Relaxed surfaces of Ta3BC2 (Pmmn)

Miller indices refer to the conventional cell with roughly a = 3.2 Å, b = 3.1 Å, c = 26.8 Å. A slab's termination, or an adsorbate's site, needn't be the most stable one. Unless it was free, the lattice is the bulk crystal's, which may come from another functional.

A (001) slab (4 B, 8 C and 12 Ta atoms), relaxed in r2SCAN with the first 16 atoms held:
24
Lattice="3.1503 0 0 0 3.1925 0 0 0 39.3765" pbc="T T F"
Ta 0.788 2.394 11.757
B 2.363 0.798 12.541
B 0.788 0.798 13.552
Ta 2.363 2.394 14.322
Ta 0.788 0.798 16.162
B 2.363 2.394 16.932
B 0.788 2.394 17.943
Ta 2.363 0.798 18.727
C 2.363 0.798 20.843
Ta 0.788 2.394 20.845
Ta 2.363 0.798 22.992
C 0.788 2.394 23.034
C 2.363 0.798 25.25
Ta 0.788 2.394 25.279
Ta 2.363 0.798 27.51
C 0.788 2.394 27.455
C 2.363 0.798 7.448
Ta 0.788 2.394 7.585
C 0.788 2.394 9.597
Ta 2.363 0.798 9.74
Ta 0.788 2.394 29.628
C 2.363 0.798 29.745
Ta 2.363 0.798 31.79
C 0.788 2.394 31.979

A (001) slab (4 B, 8 C and 12 Ta atoms), relaxed in r2SCAN with the first 16 atoms held:
24
Lattice="3.1503 0 0 0 3.1925 0 0 0 39.4161" pbc="T T F"
Ta 2.363 0.798 11.893
C 0.788 2.394 11.921
C 2.363 0.798 14.137
Ta 0.788 2.394 14.179
Ta 2.363 0.798 16.326
C 0.788 2.394 16.328
Ta 0.788 2.394 18.444
B 2.363 0.798 19.229
B 0.788 0.798 20.239
Ta 2.363 2.394 21.01
Ta 0.788 0.798 22.849
B 2.363 2.394 23.619
B 0.788 2.394 24.63
Ta 2.363 0.798 25.414
C 2.363 0.798 27.53
Ta 0.788 2.394 27.532
C 0.788 2.394 7.406
Ta 2.363 0.798 7.603
C 2.363 0.798 9.674
Ta 0.788 2.394 9.721
Ta 2.363 0.798 29.658
C 0.788 2.394 29.728
Ta 0.788 2.394 31.798
C 2.363 0.798 31.999
